Relaxed structures: R-3 ZnPdF6(01-12) on R3m InGaZnO4(11-20)

4 cells of ZnPdF6(01-12) on 2 of InGaZnO4(11-20), with [2-1-10] along [2-201]; the film is strained by −2.1% and −3.5% in the plane and +1.2% along its normal. The learned potential PET-MAD placed the film on the substrate, for up to three pairs of terminations. DFT then relaxed up to 6 Å on each side of the interface, with the rest of the substrate held and the rest of the film rigid, and the same atoms of each slab alone.

The strained slab of R-3 ZnPdF6(01-12) alone (144 F, 24 Pd and 24 Zn atoms), relaxed in r2SCAN+rVV10:
192
Lattice="-3.822 8.5737 0 -11.4659 0 0 0 0 35.84" pbc="T T F"
F -3.49 0.421 7.072
F -10.178 2.564 7.072
F -5.401 4.708 7.072
F -12.089 6.851 7.072
F -7.816 1.953 8.128
F -3.038 4.096 8.128
F -9.727 6.24 8.128
F -4.949 8.383 8.128
F -9.887 0.19 8.166
F -5.11 2.333 8.166
F -11.798 4.477 8.166
F -7.021 6.62 8.166
Pd -9.633 1.998 8.758
Pd -4.856 4.141 8.758
Pd -11.544 6.285 8.758
Pd -6.767 8.428 8.758
Zn -6.306 1.032 8.971
Zn -1.528 3.175 8.971
Zn -8.217 5.318 8.971
Zn -3.439 7.462 8.971
F -2.697 1.666 9.336
F -9.386 3.809 9.336
F -4.608 5.952 9.336
F -11.297 8.096 9.336
F -11.457 2.013 9.357
F -6.679 4.157 9.357
F -13.368 6.3 9.357
F -8.591 8.444 9.357
F -9.066 1.431 10.554
F -4.288 3.574 10.554
F -10.977 5.718 10.554
F -6.199 7.861 10.554
F -6.377 1.774 10.779
F -13.065 3.917 10.779
F -8.288 6.061 10.779
F -14.976 8.204 10.779
F -4.013 1.134 11.875
F -1.259 1.482 11.855
F -10.701 3.278 11.875
F -7.947 3.626 11.855
F -5.924 5.421 11.875
F -3.17 5.769 11.855
F -12.612 7.564 11.875
F -9.858 7.912 11.855
Zn -2.472 0.032 12.428
Zn -9.16 2.176 12.428
Zn -4.383 4.319 12.428
Zn -11.071 6.462 12.428
Pd -5.82 1.125 12.495
Pd -12.508 3.268 12.495
Pd -7.731 5.412 12.495
Pd -14.419 7.555 12.495
F -10.387 0.774 13.091
F -7.632 1.107 13.08
F -5.609 2.917 13.091
F -2.854 3.25 13.08
F -12.298 5.061 13.091
F -9.543 5.394 13.08
F -7.52 7.204 13.091
F -4.765 7.537 13.08
F -5.288 0.531 14.229
F -11.977 2.674 14.229
F -7.199 4.818 14.229
F -13.887 6.961 14.229
F -2.591 0.822 14.355
F -9.28 2.965 14.355
F -4.503 5.109 14.355
F -11.191 7.252 14.355
F -0.251 0.246 15.502
F -8.953 0.581 15.492
F -6.94 2.389 15.502
F -4.176 2.725 15.492
F -2.162 4.533 15.502
F -10.864 4.868 15.492
F -8.851 6.676 15.502
F -6.086 7.012 15.492
Pd -2.063 0.234 16.106
Zn -5.407 1.308 16.105
Pd -8.751 2.378 16.106
Zn -12.095 3.452 16.105
Pd -3.974 4.521 16.106
Zn -7.318 5.595 16.105
Pd -10.662 6.665 16.106
Zn -14.006 7.739 16.105
F -3.876 0.22 16.707
F -1.853 2.03 16.718
F -10.564 2.363 16.707
F -8.542 4.173 16.718
F -5.787 4.507 16.707
F -3.764 6.317 16.718
F -12.475 6.65 16.707
F -10.453 8.46 16.718
F -8.221 1.787 17.857
F -3.443 3.931 17.857
F -10.132 6.074 17.857
F -5.354 8.217 17.857
F -5.524 2.078 17.982
F -12.213 4.222 17.982
F -7.435 6.365 17.982
F -14.124 8.509 17.982
F -3.184 1.502 19.129
F -11.886 1.838 19.12
F -9.872 3.646 19.129
F -7.108 3.981 19.12
F -5.095 5.789 19.129
F -13.797 6.125 19.12
F -11.783 7.933 19.129
F -9.019 8.268 19.12
Zn -1.651 0.421 19.733
Pd -4.995 1.491 19.734
Zn -8.339 2.565 19.733
Pd -11.684 3.634 19.734
Zn -3.562 4.708 19.733
Pd -6.906 5.778 19.734
Zn -10.251 6.852 19.733
Pd -13.595 7.921 19.734
F -9.564 1.143 20.346
F -6.809 1.476 20.335
F -4.786 3.286 20.346
F -2.031 3.62 20.335
F -11.475 5.43 20.346
F -8.72 5.763 20.335
F -6.697 7.573 20.346
F -3.942 7.906 20.335
F -4.465 0.9 21.484
F -11.154 3.044 21.484
F -6.376 5.187 21.484
F -13.065 7.33 21.484
F -1.769 1.191 21.61
F -8.457 3.335 21.61
F -3.68 5.478 21.61
F -10.368 7.622 21.61
F -8.13 0.951 22.747
F -3.353 3.094 22.747
F -10.041 5.237 22.747
F -5.264 7.381 22.747
F -10.894 0.615 22.757
F -6.117 2.759 22.757
F -12.805 4.902 22.757
F -8.028 7.045 22.757
Pd -1.239 0.602 23.35
Zn -4.584 1.696 23.407
Pd -7.927 2.746 23.35
Zn -11.273 3.84 23.407
Pd -3.15 4.889 23.35
Zn -6.495 5.983 23.407
Pd -9.838 7.032 23.35
Zn -13.184 8.126 23.407
F -5.789 0.245 23.997
F -3.049 0.588 23.975
F -12.477 2.388 23.997
F -9.737 2.732 23.975
F -7.7 4.532 23.997
F -4.96 4.875 23.975
F -14.388 6.675 23.997
F -11.648 7.019 23.975
F -7.362 2.096 25.066
F -2.584 4.24 25.066
F -9.273 6.383 25.066
F -4.495 8.527 25.066
F -9.452 0.31 25.293
F -4.675 2.453 25.293
F -11.363 4.597 25.293
F -6.585 6.74 25.293
F -4.361 0.068 26.5
F -2.289 1.859 26.483
F -11.05 2.211 26.5
F -8.977 4.002 26.483
F -6.272 4.354 26.5
F -4.2 6.146 26.483
F -12.96 6.498 26.5
F -10.888 8.289 26.483
Zn -0.752 0.696 26.872
Zn -7.44 2.84 26.872
Zn -2.663 4.983 26.872
Zn -9.351 7.127 26.872
Pd -4.111 1.874 27.091
Pd -10.8 4.017 27.091
Pd -6.022 6.16 27.091
Pd -12.71 8.304 27.091
F -8.618 1.531 27.698
F -5.929 1.916 27.72
F -3.841 3.675 27.698
F -12.618 4.06 27.72
F -10.529 5.818 27.698
F -7.84 6.203 27.72
F -5.752 7.962 27.698
F -14.529 8.347 27.72
F -3.574 1.297 28.774
F -10.262 3.44 28.774
F -5.484 5.584 28.774
F -12.173 7.727 28.774
